Relaxed structures from a DFT study of F on O's site in amorphous In-Ga oxide (In:Ga = 1:1)

They can include metastable forms and reference structures, such as a clean host or a free molecule. Learned potentials proposed many of the starting structures, and made any amorphous part.

A periodic cell (FGa36In36O107, charge +1), relaxed in r2SCAN:
180
Lattice="13.2648 0 0 0 13.2648 0 0 0 13.2648" pbc="T T T"
In 3.544 6.747 0.002
In 3.825 0.274 0.111
Ga 6.939 3.181 0.344
In 3.306 3.403 0.296
O 8.027 4.696 0.307
O 1.197 3.737 0.421
O 7.688 11.942 0.711
O 8.073 1.809 0.789
Ga 7.021 6.163 0.78
In 12.688 2.543 0.92
O 8.086 7.667 0.939
O 11.875 8.236 0.879
In 7.531 9.706 0.858
O 9.603 9.827 0.916
O 5.31 3.226 1.128
In 4.144 10.028 1.329
O 10.588 2.669 1.436
O 3.329 5.206 1.424
Ga 10.472 11.431 1.369
O 4.512 12.057 1.381
O 2.856 1.549 1.456
In 0.595 8.463 1.513
O 4.135 8.004 1.58
O 1.925 10.148 1.632
In 0.849 12.115 1.573
O 10.302 5.504 1.669
O 13.145 0.711 1.916
In 10.081 7.745 1.913
Ga 6.286 12.177 1.903
O 12.179 11.349 2.242
O 9.935 12.975 2.217
In 1.438 4.809 2.447
O 6.385 5.87 2.513
O 0.722 6.719 2.542
O 6.635 10.486 2.61
O 13.022 3.607 2.718
O 6.47 0.452 2.822
In 8.425 1.127 2.761
Ga 10.284 3.945 2.778
In 4.88 4.262 2.902
Ga 2.512 1.753 3.228
In 11.606 0.322 3.271
O 10.527 9.514 3.31
O 2.893 3.534 3.445
O 1.645 12.134 3.532
In 4.326 7.605 3.603
O 4.218 9.872 3.588
O 8.926 2.954 3.694
O 0.252 9.209 3.682
O 9.048 7.396 3.779
Ga 7.3 6.694 3.878
In 2.183 10.12 3.932
Ga 12.1 10.358 3.882
O 5.9 3.002 4.334
O 3.562 0.87 4.44
O 10.982 4.483 4.404
O 4.333 5.646 4.372
O 6.22 8.026 4.522
O 1.042 1.633 4.583
In 0.438 7.155 4.575
O 2.499 7.931 4.635
In 6.054 10.241 4.623
In 5.586 0.928 4.662
O 11.344 1.805 4.659
O 8.793 0.499 4.833
In 12.82 3.398 4.77
O 1.148 5.154 4.797
O 12.395 12.151 4.791
Ga 9.695 9.117 4.862
Ga 0.78 13.044 4.853
O 7.787 5.44 5.147
In 9.944 6.018 5.276
O 11.786 7.081 5.293
Ga 9.576 2.136 5.352
Ga 2.907 5.124 5.415
O 8.232 10.177 5.416
O 6.14 12.289 5.383
Ga 6.868 3.917 5.582
O 11.42 9.861 5.703
O 2.307 10.096 6.023
In 8.117 12.255 6.123
In 2.653 1.595 6.232
O 7.912 2.644 6.421
O 9.552 7.973 6.389
Ga 2.607 8.27 6.533
O 1.663 13.021 6.466
O 2.713 3.676 6.582
O 3.359 6.478 6.746
O 5.883 9.576 6.726
O 4.681 1.505 6.864
O 12.855 3.862 6.91
O 0.84 7.753 6.921
In 11.736 11.504 6.89
O 5.696 4.362 7.031
In 7.677 8.641 6.958
In 11.675 8.117 7.072
O 10.282 2.371 7.225
O 9.925 5.209 7.21
Ga 2.159 11.426 7.215
O 12.185 0.21 7.3
O 9.837 12.366 7.278
In 5.176 6.303 7.642
Ga 11.174 3.943 7.725
Ga 1.238 3.756 7.765
O 7.166 6.818 7.828
O 3.887 11.691 7.774
Ga 4.979 2.988 7.991
Ga 4.82 10.136 8.049
Ga 10.547 0.72 8.126
O 3.551 8.774 8.122
O 0.521 11.24 8.083
O 7.061 12.25 8.073
O 1.505 1.979 8.227
In 5.256 13.228 8.196
Ga 8.091 2.464 8.272
Ga 8.609 5.756 8.426
Ga 0.844 6.799 8.516
O 11.471 9.753 8.509
O 12.287 6.808 8.576
F 8.433 9.761 8.615
In 0.21 0.215 8.835
O 6.354 2.066 8.891
O 1.727 5.205 8.851
O 8.869 0.961 9.044
O 8.333 4.065 9.213
O 3.871 3.428 9.433
O 9.559 6.998 9.404
O 11.363 4.186 9.524
Ga 8.269 12.472 9.456
Ga 10.002 9.957 9.608
O 11.605 1.014 9.746
O 4.767 6.113 9.686
In 0.043 10.003 9.727
O 4.222 0.647 9.795
O 1.402 7.992 9.84
O 5.05 10.176 9.882
O 9.911 11.75 9.933
Ga 3.267 5.091 10.034
O 1.636 0.095 10.244
In 2.467 1.949 10.231
In 3.264 9.022 10.239
In 11.352 6.154 10.303
O 12.816 11.839 10.736
O 1.864 10.416 10.811
In 5.487 1.774 10.927
O 0.703 3.02 10.879
O 7.508 5.947 10.91
O 7.294 11.735 10.945
In 11.808 2.772 10.962
Ga 8.699 7.43 11.043
O 7.017 8.383 11.022
Ga 8.079 4.211 11.11
O 0.005 5.977 11.202
Ga 5.799 6.895 11.181
O 12.493 8.757 11.224
O 9.638 9.097 11.163
Ga 6.313 10.114 11.211
Ga 1.295 12.04 11.433
In 11.044 12.867 11.401
Ga 0.645 7.632 11.56
O 4.181 7.864 11.593
O 6.72 3.158 11.74
O 2.694 5.036 11.78
O 9.629 3.47 11.929
O 9.106 0.443 12.001
Ga 0.738 4.49 12.032
O 10.112 6.409 12.015
O 3.606 2.006 12.055
O 5.831 0.431 12.51
Ga 7.506 12.904 12.451
O 11.536 1.386 12.569
In 11.095 9.415 12.62
O 12.046 4.144 12.687
O 5.597 6.139 12.886
O 11.237 11.484 12.947
O 5.788 10.018 12.994
Ga 9.711 1.887 13.105
O 1.617 7.735 13.059
O 1.923 12.514 13.07
Ga 10.292 4.907 13.153

A periodic cell (FGa36In36O107, charge +1), relaxed in HSE06:
180
Lattice="13.2648 0 0 0 13.2648 0 0 0 13.2648" pbc="T T T"
In 3.538 6.759 0.002
In 3.816 0.267 0.111
In 3.294 3.385 0.323
O 7.992 4.702 0.29
Ga 6.931 3.181 0.352
O 1.193 3.73 0.406
O 7.678 11.941 0.709
O 8.086 1.83 0.811
Ga 7.014 6.17 0.788
In 12.694 2.548 0.921
O 11.858 8.249 0.894
In 7.528 9.705 0.877
O 9.594 9.832 0.93
O 8.078 7.673 0.975
O 5.304 3.233 1.137
O 10.605 2.681 1.427
O 3.317 5.206 1.396
In 4.136 10.026 1.352
Ga 10.47 11.437 1.368
O 4.516 12.043 1.359
O 2.862 1.531 1.46
In 0.586 8.453 1.512
O 10.285 5.5 1.647
O 4.117 8.01 1.591
O 1.916 10.134 1.641
In 0.85 12.106 1.579
O 13.128 0.696 1.891
In 10.07 7.747 1.921
Ga 6.281 12.173 1.898
O 12.18 11.336 2.23
O 9.941 12.967 2.245
In 1.45 4.822 2.443
O 6.397 5.851 2.522
O 0.717 6.72 2.546
O 6.624 10.488 2.612
O 13.072 3.589 2.716
O 6.48 0.441 2.822
In 8.429 1.114 2.767
Ga 10.262 3.945 2.763
In 4.888 4.256 2.909
Ga 2.513 1.76 3.228
In 11.62 0.323 3.265
O 10.531 9.5 3.325
O 2.902 3.534 3.401
O 1.647 12.12 3.526
In 4.318 7.61 3.607
O 4.211 9.873 3.6
O 8.937 2.935 3.693
O 0.253 9.208 3.687
O 9.056 7.381 3.789
Ga 7.303 6.685 3.883
In 2.178 10.111 3.939
Ga 12.102 10.355 3.876
O 5.904 2.989 4.347
O 4.312 5.649 4.345
O 3.568 0.892 4.445
O 10.992 4.503 4.364
O 6.214 8.024 4.495
In 5.583 0.913 4.645
O 1.05 1.622 4.571
O 11.347 1.807 4.635
In 0.439 7.153 4.572
O 2.497 7.932 4.644
In 6.057 10.23 4.623
In 12.812 3.399 4.749
O 8.778 0.498 4.844
O 1.161 5.168 4.787
O 12.404 12.156 4.776
Ga 0.796 13.038 4.846
Ga 9.7 9.117 4.874
O 7.793 5.427 5.144
In 9.961 6.016 5.273
O 11.8 7.081 5.314
Ga 9.583 2.118 5.352
Ga 2.908 5.149 5.423
O 8.234 10.17 5.425
O 6.155 12.28 5.358
Ga 6.879 3.902 5.589
O 11.427 9.869 5.71
O 2.3 10.097 6.024
In 8.113 12.251 6.124
In 2.652 1.597 6.231
O 7.931 2.654 6.445
O 9.559 7.975 6.393
Ga 2.604 8.272 6.541
O 1.681 13.018 6.452
O 2.702 3.678 6.56
O 3.402 6.493 6.738
O 5.899 9.569 6.736
O 4.665 1.492 6.887
O 12.859 3.858 6.886
O 0.849 7.742 6.931
In 11.732 11.507 6.886
O 5.696 4.34 7.036
In 7.686 8.635 6.966
In 11.681 8.127 7.077
O 10.314 2.351 7.198
O 9.933 5.19 7.197
Ga 2.164 11.427 7.215
O 12.187 0.186 7.32
O 9.837 12.366 7.268
Ga 1.239 3.758 7.749
Ga 11.182 3.922 7.707
In 5.194 6.268 7.657
O 7.174 6.802 7.804
O 3.896 11.684 7.773
Ga 4.973 2.973 8.003
Ga 4.82 10.125 8.05
Ga 10.546 0.716 8.123
O 3.528 8.797 8.13
O 0.536 11.255 8.098
O 7.054 12.283 8.072
O 1.502 1.984 8.22
In 5.237 13.224 8.214
Ga 8.068 2.464 8.293
Ga 8.613 5.734 8.409
Ga 0.837 6.814 8.533
O 11.485 9.764 8.516
O 12.283 6.84 8.592
F 8.454 9.753 8.611
In 0.209 0.219 8.846
O 1.722 5.215 8.83
O 6.343 2.068 8.913
O 8.87 0.964 9.036
O 8.329 4.064 9.227
O 3.851 3.437 9.422
O 9.555 6.963 9.395
O 11.377 4.162 9.506
Ga 8.262 12.481 9.456
Ga 10.015 9.969 9.611
O 11.604 1.013 9.745
O 4.765 6.112 9.685
In 0.047 10.034 9.744
O 4.219 0.665 9.803
O 1.396 8.002 9.855
O 5.054 10.164 9.882
O 9.899 11.756 9.94
Ga 3.256 5.1 10.026
In 2.466 1.962 10.23
In 3.256 9.035 10.241
O 1.617 0.127 10.262
In 11.344 6.117 10.282
O 1.878 10.446 10.791
O 12.818 11.86 10.753
In 5.475 1.774 10.947
O 0.708 3.033 10.864
O 7.495 5.953 10.918
O 7.287 11.74 10.94
In 11.832 2.765 10.956
Ga 8.702 7.42 11.02
O 7.024 8.385 11.014
Ga 8.065 4.225 11.137
O 9.668 9.074 11.147
O 13.247 5.988 11.21
Ga 5.794 6.909 11.187
Ga 6.312 10.11 11.215
O 12.53 8.825 11.269
Ga 1.3 12.056 11.436
In 11.034 12.876 11.404
Ga 0.631 7.639 11.566
O 4.163 7.862 11.58
O 6.72 3.143 11.747
O 2.676 5.053 11.76
O 9.622 3.486 11.94
O 9.096 0.45 12.012
Ga 0.75 4.499 12.018
O 10.118 6.392 11.986
O 3.599 2.011 12.065
Ga 7.5 12.898 12.449
O 5.822 0.423 12.509
O 11.526 1.395 12.554
In 11.085 9.419 12.63
O 12.054 4.134 12.672
O 5.592 6.184 12.897
O 11.196 11.484 12.936
O 5.804 10.004 13
Ga 9.708 1.905 13.099
Ga 10.323 4.91 13.137
O 1.603 7.726 13.065
O 1.923 12.501 13.08

A periodic cell (FGa36In36O107, charge -1), relaxed in r2SCAN:
180
Lattice="13.2648 0 0 0 13.2648 0 0 0 13.2648" pbc="T T T"
In 3.74 0.312 0.092
Ga 6.842 2.973 0.337
In 3.358 3.401 0.266
O 7.877 4.552 0.266
O 1.279 3.759 0.393
O 7.681 11.925 0.382
In 7.675 9.652 0.47
Ga 6.984 6.092 0.729
O 8.142 1.706 0.76
O 11.807 8.208 0.845
In 12.839 2.514 0.939
O 8.059 7.578 0.999
O 5.271 3.163 1.189
O 9.609 9.846 1.193
O 4.466 12.009 1.197
In 4.277 9.972 1.27
O 2.766 1.561 1.421
O 3.37 5.223 1.375
In 0.562 8.449 1.434
Ga 10.513 11.438 1.368
O 10.72 2.598 1.532
O 3.995 7.978 1.512
O 1.925 10.145 1.542
In 0.842 12.062 1.555
Ga 6.278 12.187 1.554
O 10.286 5.456 1.682
O 13.193 0.678 1.953
In 10.046 7.771 1.966
O 6.479 10.409 2.188
O 9.954 12.969 2.232
O 12.175 11.298 2.261
In 1.516 4.824 2.445
O 6.323 5.821 2.463
O 0.679 6.676 2.451
O 13.103 3.609 2.733
O 6.527 0.27 2.767
In 8.429 1.056 2.813
Ga 10.266 3.917 2.794
In 4.884 4.227 2.931
Ga 2.473 1.746 3.198
In 11.631 0.346 3.275
O 2.918 3.504 3.399
In 4.254 7.569 3.514
O 0.266 9.139 3.489
O 4.203 9.868 3.511
O 1.684 12.125 3.486
O 8.902 2.91 3.646
O 10.556 9.394 3.561
Ga 7.198 6.693 3.825
O 8.94 7.393 3.777
In 2.168 10.089 3.803
Ga 12.133 10.274 3.906
O 5.942 2.923 4.321
In 6.124 10.254 4.263
O 3.545 0.846 4.383
O 4.334 5.643 4.368
O 6.114 8.063 4.355
O 10.88 4.436 4.466
In 0.393 7.145 4.49
In 5.566 0.839 4.568
O 1.055 1.627 4.598
O 11.362 1.841 4.631
O 2.462 7.914 4.561
O 12.423 12.224 4.749
In 12.819 3.448 4.772
O 1.218 5.186 4.768
Ga 9.317 9.019 4.819
Ga 0.848 13.015 4.825
O 8.8 0.551 4.95
O 7.747 5.435 5.055
O 8.039 10.279 5.08
In 9.86 6.045 5.337
O 11.77 6.948 5.255
O 6.105 12.217 5.304
Ga 9.626 2.237 5.358
Ga 2.94 5.239 5.497
Ga 6.841 3.93 5.57
O 12.169 9.788 5.726
O 2.206 10.118 5.879
In 8.1 12.181 6.066
In 2.661 1.594 6.196
O 8.06 2.858 6.445
O 9.553 8.091 6.405
Ga 2.53 8.321 6.46
O 1.688 12.985 6.476
O 2.77 3.705 6.569
O 3.448 6.629 6.747
O 4.679 1.526 6.804
O 0.824 7.667 6.824
In 11.93 11.45 6.805
O 12.962 3.974 6.887
O 5.642 4.465 6.931
In 11.691 8.15 6.951
O 10.523 2.53 7.136
O 9.827 11.567 7.059
Ga 2.257 11.342 7.191
O 9.992 5.292 7.288
O 12.058 0.135 7.364
O 5.945 8.796 7.385
In 5.377 6.575 7.507
O 4.064 11.622 7.53
Ga 11.313 4.105 7.736
Ga 1.314 3.77 7.764
O 7.401 6.615 7.843
Ga 4.931 3.08 7.894
O 7.097 12.255 8.012
In 7.996 8.615 8.075
O 3.171 9.096 8.094
Ga 4.805 10.012 8.072
In 5.28 13.233 8.122
Ga 10.702 1.034 8.201
O 1.488 1.963 8.167
O 0.655 11.279 8.16
Ga 8.037 2.554 8.28
O 11.489 9.828 8.409
Ga 0.788 6.817 8.455
O 12.231 6.806 8.484
O 8.935 0.975 8.637
Ga 8.712 5.622 8.599
Ga 9.701 10.466 8.607
In 0.273 0.165 8.773
O 6.309 2.168 8.787
O 1.731 5.266 8.804
O 3.772 3.438 9.31
O 8.465 3.975 9.407
O 4.826 6.029 9.519
O 9.518 7.055 9.517
Ga 8.154 12.698 9.502
O 11.431 4.259 9.556
O 4.206 0.639 9.708
In 13.131 10.011 9.725
O 11.702 1.134 9.772
O 1.218 8.061 9.784
O 9.795 11.886 9.829
Ga 3.285 5.116 9.93
O 4.781 10.301 9.918
O 1.651 0.081 10.241
In 2.501 1.937 10.188
In 3.061 9.085 10.235
In 11.38 6.272 10.291
O 6.832 8.189 10.437
F 7.435 10.91 10.538
O 7.084 0.165 10.739
O 12.757 11.905 10.652
O 0.783 3.083 10.829
In 5.566 1.604 10.895
In 11.91 2.844 11.001
O 7.542 5.886 11.036
Ga 5.737 6.76 11.017
O 1.613 10.327 11.007
Ga 6.106 9.771 11.053
O 0.033 5.983 11.164
Ga 8.635 7.387 11.165
O 12.236 8.651 11.152
Ga 8.126 4.181 11.376
O 4.086 7.789 11.397
Ga 1.21 12.057 11.431
In 11.052 12.859 11.374
Ga 0.523 7.687 11.526
O 6.719 3.065 11.731
O 2.752 5.065 11.706
O 8.952 9.002 11.933
O 3.614 2.011 11.998
Ga 0.839 4.535 12.002
O 10.193 6.382 12.032
O 9.358 0.529 12.114
O 9.767 3.498 12.068
Ga 7.588 0.104 12.536
O 11.756 1.419 12.59
In 10.87 9.332 12.599
O 12.193 4.177 12.748
O 5.568 6.206 12.803
O 5.779 9.773 12.836
O 11.173 11.399 12.898
O 5.814 0.714 12.95
O 1.564 7.746 12.974
O 1.814 12.6 13.043
Ga 9.915 1.925 13.212
Ga 10.53 4.962 13.171
In 3.51 6.748 13.162

A periodic cell (FGa36In36O107, charge -1), relaxed in HSE06:
180
Lattice="13.2648 0 0 0 13.2648 0 0 0 13.2648" pbc="T T T"
In 3.73 0.303 0.095
Ga 6.842 2.979 0.344
In 3.346 3.379 0.293
O 7.855 4.556 0.268
O 1.272 3.743 0.378
O 7.681 11.927 0.383
In 7.678 9.651 0.475
Ga 6.978 6.097 0.735
O 8.143 1.709 0.758
In 12.836 2.51 0.935
O 11.792 8.224 0.862
O 8.05 7.584 1.018
O 5.269 3.167 1.194
O 9.6 9.854 1.203
O 4.463 11.993 1.177
O 3.35 5.218 1.345
In 4.291 9.965 1.284
O 2.775 1.544 1.431
In 0.552 8.441 1.442
Ga 10.515 11.438 1.377
O 10.724 2.616 1.513
O 3.988 7.981 1.518
Ga 6.27 12.194 1.533
O 1.904 10.133 1.558
In 0.844 12.05 1.566
O 10.278 5.455 1.66
O 13.174 0.66 1.932
In 10.03 7.777 1.964
O 6.471 10.42 2.181
O 12.176 11.286 2.268
O 9.97 12.964 2.257
In 1.519 4.829 2.436
O 6.337 5.804 2.471
O 0.679 6.673 2.456
O 13.145 3.583 2.729
O 6.539 0.27 2.753
In 8.44 1.042 2.803
Ga 10.249 3.919 2.776
In 4.896 4.224 2.934
Ga 2.48 1.758 3.203
In 11.648 0.342 3.281
O 2.928 3.511 3.362
In 4.249 7.576 3.517
O 0.269 9.13 3.504
O 4.202 9.869 3.513
O 1.691 12.113 3.486
O 8.915 2.888 3.64
O 10.551 9.382 3.565
Ga 7.201 6.683 3.831
O 8.945 7.381 3.782
In 2.168 10.08 3.809
Ga 12.13 10.256 3.902
In 6.129 10.252 4.242
O 5.942 2.919 4.334
O 4.318 5.646 4.34
O 6.115 8.063 4.325
O 3.56 0.873 4.389
O 10.898 4.464 4.42
In 5.573 0.831 4.54
In 0.399 7.137 4.49
O 1.07 1.62 4.588
O 11.357 1.847 4.613
O 2.465 7.918 4.566
In 12.807 3.448 4.751
O 1.226 5.193 4.756
Ga 9.312 9.011 4.819
O 12.439 12.238 4.751
Ga 0.868 13.013 4.821
O 8.787 0.538 4.947
O 7.757 5.426 5.057
O 8.03 10.268 5.078
In 9.882 6.046 5.328
O 11.787 6.953 5.273
O 6.113 12.214 5.269
Ga 9.617 2.207 5.354
Ga 2.943 5.248 5.49
Ga 6.846 3.927 5.581
O 12.152 9.806 5.727
O 2.228 10.115 5.885
In 8.088 12.171 6.058
In 2.667 1.6 6.197
O 9.564 8.089 6.401
O 8.062 2.851 6.454
O 2.754 3.707 6.546
Ga 2.533 8.316 6.466
O 1.713 12.988 6.462
O 3.475 6.632 6.73
O 4.663 1.524 6.837
O 0.833 7.665 6.832
In 11.913 11.463 6.796
O 12.958 3.957 6.863
O 5.645 4.459 6.943
In 11.694 8.165 6.949
O 10.529 2.509 7.118
O 9.813 11.57 7.052
Ga 2.259 11.348 7.187
O 9.999 5.278 7.271
O 12.053 0.12 7.393
O 5.943 8.788 7.411
In 5.378 6.566 7.535
O 4.066 11.61 7.555
Ga 1.311 3.771 7.747
Ga 11.311 4.082 7.714
O 7.4 6.619 7.841
Ga 4.937 3.075 7.911
O 7.095 12.31 7.998
In 7.993 8.615 8.065
O 3.17 9.075 8.107
Ga 4.793 9.994 8.091
In 5.259 13.232 8.136
Ga 10.706 1.039 8.215
O 1.488 1.967 8.162
O 0.665 11.302 8.166
Ga 8.028 2.558 8.29
O 11.499 9.85 8.406
Ga 0.781 6.833 8.466
O 12.227 6.84 8.496
Ga 8.716 5.621 8.575
Ga 9.705 10.473 8.602
O 8.945 0.999 8.664
In 0.279 0.175 8.776
O 6.308 2.176 8.808
O 1.721 5.274 8.783
O 3.752 3.447 9.297
O 8.456 3.988 9.401
O 11.443 4.233 9.533
O 4.814 6.036 9.533
O 9.517 7.03 9.518
Ga 8.154 12.717 9.495
O 4.213 0.647 9.726
In 13.13 10.039 9.732
O 11.711 1.135 9.775
O 1.211 8.067 9.798
O 9.786 11.894 9.823
Ga 3.268 5.121 9.923
O 4.774 10.278 9.931
In 2.51 1.948 10.193
In 3.051 9.081 10.245
O 1.632 0.115 10.257
In 11.372 6.229 10.269
O 6.83 8.181 10.458
F 7.421 10.897 10.502
O 12.758 11.917 10.674
O 7.094 0.158 10.753
O 0.794 3.095 10.816
In 5.573 1.583 10.919
In 11.94 2.838 10.994
Ga 5.728 6.765 11.033
O 1.626 10.356 10.972
O 7.533 5.887 11.063
Ga 6.107 9.764 11.06
O 0.011 5.99 11.168
Ga 8.64 7.377 11.16
O 12.257 8.71 11.179
Ga 8.115 4.184 11.378
O 4.073 7.794 11.408
Ga 1.217 12.07 11.432
In 11.049 12.859 11.381
Ga 0.503 7.692 11.529
O 6.728 3.045 11.739
O 2.731 5.087 11.689
O 3.613 2.01 12.011
Ga 0.845 4.54 11.994
O 10.209 6.372 12.009
O 8.962 8.978 11.952
O 9.369 0.53 12.125
O 9.755 3.512 12.068
Ga 7.6 0.108 12.545
O 11.756 1.432 12.579
In 10.869 9.339 12.609
O 12.195 4.168 12.73
O 5.56 6.23 12.818
O 5.796 9.775 12.842
O 11.148 11.401 12.902
O 5.806 0.687 12.954
O 1.542 7.743 12.979
O 1.817 12.58 13.054
Ga 9.917 1.944 13.196
Ga 10.543 4.963 13.157
In 3.498 6.754 13.165
